Relaxed crystal structures

Np2N2Se (P-3m1), relaxed in r2SCAN:
{"group": "P-3m1", "cell": {"a": 3.826, "c": 7.026}, "sites": [["Np", "2d", "1/3", "2/3", 0.2955], ["N", "2d", "1/3", "2/3", 0.6274], ["Se", "1a", 0, 0, 0]]}

Hf2Sb2N (P-3m1), relaxed in r2SCAN:
{"group": "P-3m1", "cell": {"a": 3.27, "c": 11.126}, "sites": [["Hf", "2d", "1/3", "2/3", 0.1117], ["Sb", "2d", "1/3", "2/3", 0.6741], ["N", "1a", 0, 0, 0]]}

Th2Sb2N (P-3m1), relaxed in r2SCAN:
{"group": "P-3m1", "cell": {"a": 3.666, "c": 11.719}, "sites": [["Th", "2d", "1/3", "2/3", 0.1216], ["Sb", "2d", "1/3", "2/3", 0.6554], ["N", "1a", 0, 0, 0]]}

Ac2ThN2 (P-3m1), relaxed in r2SCAN:
{"group": "P-3m1", "cell": {"a": 3.777, "c": 10.003}, "sites": [["Th", "1a", 0, 0, 0], ["N", "2d", "1/3", "2/3", 0.1302], ["Ac", "2d", "1/3", "2/3", 0.6955]]}

Ac2ThN2 (P-3m1), no spin, relaxed in r2SCAN:
{"group": "P-3m1", "cell": {"a": 3.759, "c": 10.064}, "sites": [["Th", "1a", 0, 0, 0], ["N", "2d", "1/3", "2/3", 0.1304], ["Ac", "2d", "1/3", "2/3", 0.6978]]}

Ti2N2Se (P-3m1), relaxed in r2SCAN:
{"group": "P-3m1", "cell": {"a": 3.413, "c": 6.365}, "sites": [["Ti", "2d", "1/3", "2/3", 0.3133], ["N", "2d", "1/3", "2/3", 0.6316], ["Se", "1a", 0, 0, 0]]}

Ti2N2S (P-3m1), relaxed in r2SCAN:
{"group": "P-3m1", "cell": {"a": 3.38, "c": 6.118}, "sites": [["Ti", "2d", "1/3", "2/3", 0.3015], ["N", "2d", "1/3", "2/3", 0.6345], ["S", "1a", 0, 0, 0]]}

U2N2Te (P-3m1), relaxed in r2SCAN:
{"group": "P-3m1", "cell": {"a": 3.886, "c": 7.456}, "sites": [["U", "2d", "1/3", "2/3", 0.3119], ["N", "2d", "1/3", "2/3", 0.6195], ["Te", "1a", 0, 0, 0]]}
